Relaxed surfaces of AgSb3 (R-3m)

Miller indices refer to the conventional cell with roughly a = 4.2 Å, c = 20.7 Å. A slab's termination, or an adsorbate's site, needn't be the most stable one. Unless it was free, the lattice is the bulk crystal's, which may come from another functional.

A (10-14) slab (5 Ag and 15 Sb atoms), relaxed in r2SCAN+rVV10:
20
Lattice="4.1956 0 0 0 8.3423 0 0 0 26.412" pbc="T T F"
Sb 2.098 2.37 7.035
Sb 0 4.652 7.184
Ag 2.098 6.565 7.345
Sb 0 0.16 7.564
Sb 2.098 2.182 9.893
Sb 0 4.393 10.071
Ag 0 0.237 10.313
Sb 2.098 6.579 10.257
Sb 0 0.207 13.085
Ag 2.098 2.11 13.206
Sb 2.098 6.281 13.206
Sb 0 4.013 13.327
Ag 0 3.983 16.099
Sb 2.098 5.984 16.155
Sb 0 8.169 16.341
Sb 2.098 2.039 16.519
Sb 0 4.06 18.848
Ag 2.098 5.998 19.067
Sb 0 7.91 19.228
Sb 2.098 1.85 19.377

A (10-17) slab (14 Ag and 42 Sb atoms), relaxed in r2SCAN+rVV10:
56
Lattice="4.1956 0 0 0 21.7258 0 0 0 30.3015" pbc="T T F"
Sb 0 6.247 7.059
Sb 2.098 4.443 7.881
Sb 0 14.941 8.206
Ag 0 2.283 8.284
Ag 2.098 13.27 8.384
Sb 0 11.6 8.605
Sb 2.098 0.45 8.66
Sb 0 19.966 9.236
Sb 2.098 9.185 9.31
Sb 0 7.16 9.778
Sb 2.098 18.076 10.41
Ag 2.098 5.162 10.55
Ag 0 16.116 10.682
Sb 0 3.22 11.054
Sb 2.098 14.239 11.167
Sb 2.098 1.116 11.484
Sb 0 12.003 11.574
Sb 0 20.64 12.029
Sb 2.098 9.862 12.096
Ag 0 8.042 12.969
Ag 2.098 18.946 13.016
Sb 2.098 6.008 13.21
Sb 0 16.907 13.386
Sb 0 3.959 13.923
Sb 2.098 14.866 14.119
Sb 2.098 1.778 14.719
Sb 0 12.622 14.664
Ag 0 0 15.151
Ag 2.098 10.863 15.151
Sb 0 9.104 15.638
Sb 2.098 19.948 15.582
Sb 2.098 6.86 16.183
Sb 0 17.767 16.379
Sb 0 4.819 16.915
Sb 2.098 15.718 17.091
Ag 2.098 2.78 17.285
Ag 0 13.683 17.332
Sb 2.098 11.863 18.205
Sb 0 1.086 18.273
Sb 0 9.723 18.727
Sb 2.098 20.61 18.817
Sb 2.098 7.487 19.134
Sb 0 18.506 19.247
Ag 0 5.609 19.619
Ag 2.098 16.564 19.752
Sb 2.098 3.65 19.891
Sb 0 14.565 20.524
Sb 2.098 12.541 20.992
Sb 0 1.76 21.066
Sb 2.098 21.276 21.642
Sb 0 10.126 21.697
Ag 2.098 8.456 21.918
Ag 0 19.443 22.018
Sb 0 6.785 22.096
Sb 2.098 17.283 22.421
Sb 0 15.479 23.242

A (10-11) slab (8 Ag and 24 Sb atoms), relaxed in r2SCAN+rVV10:
32
Lattice="7.2105 0 0 2.4413 8.0282 0 0 0 28.7083" pbc="T T F"
Sb 4.682 5.032 7.192
Sb 7.196 6.204 8.046
Sb 6.105 2.667 8.177
Ag 9.52 8.003 8.792
Ag 8.4 3.92 8.997
Sb 3.369 5.476 9.703
Sb 2.275 1.477 9.838
Sb 6.078 6.873 10.628
Sb 4.795 2.856 10.717
Sb 6.119 0.278 11.414
Sb 7.285 4.349 11.878
Ag 1.287 1.797 12.395
Ag 2.407 5.806 12.532
Sb 4.6 7.284 13.496
Sb 3.415 3.4 13.763
Sb 4.846 0.692 14.237
Sb 6.026 4.773 14.471
Sb 7.457 2.065 14.946
Sb 8.714 6.208 15.212
Ag 3.696 7.687 16.176
Ag 2.375 3.668 16.313
Sb 3.588 1.115 16.831
Sb 4.753 5.187 17.294
Sb 6.077 2.609 17.991
Sb 7.236 6.62 18.08
Sb 1.387 3.988 18.87
Sb 2.734 8.017 19.005
Ag 2.473 1.544 19.712
Ag 3.793 5.489 19.916
Sb 4.768 2.797 20.531
Sb 6.118 7.289 20.662
Sb 6.19 0.432 21.517

A (1 0 -1 10) slab (7 Ag and 21 Sb atoms), relaxed in r2SCAN+rVV10 with the first 10 atoms held:
28
Lattice="4.1956 0 0 0 13.8858 0 0 0 26.5695" pbc="T T F"
Sb 0 4.982 11.508
Ag 2.098 11.925 11.508
Sb 0 10.114 12.261
Sb 2.098 3.02 12.531
Ag 0 1.209 13.285
Sb 2.098 8.152 13.285
Sb 2.098 13.284 14.038
Sb 0 6.189 14.308
Ag 2.098 4.378 15.062
Sb 0 11.321 15.062
Sb 0 7.247 7.561
Sb 0 12.556 7.81
Ag 2.098 5.589 8.033
Sb 0 3.972 8.696
Sb 2.098 10.884 8.912
Ag 0 8.831 9.784
Sb 2.098 1.871 9.865
Sb 0 13.719 10.415
Sb 2.098 7.003 10.559
Sb 2.098 9.3 16.01
Sb 0 2.584 16.154
Sb 2.098 0.546 16.705
Ag 0 7.472 16.785
Sb 2.098 5.419 17.657
Sb 0 12.331 17.873
Ag 2.098 10.714 18.536
Sb 0 3.747 18.759
Sb 0 9.056 19.009
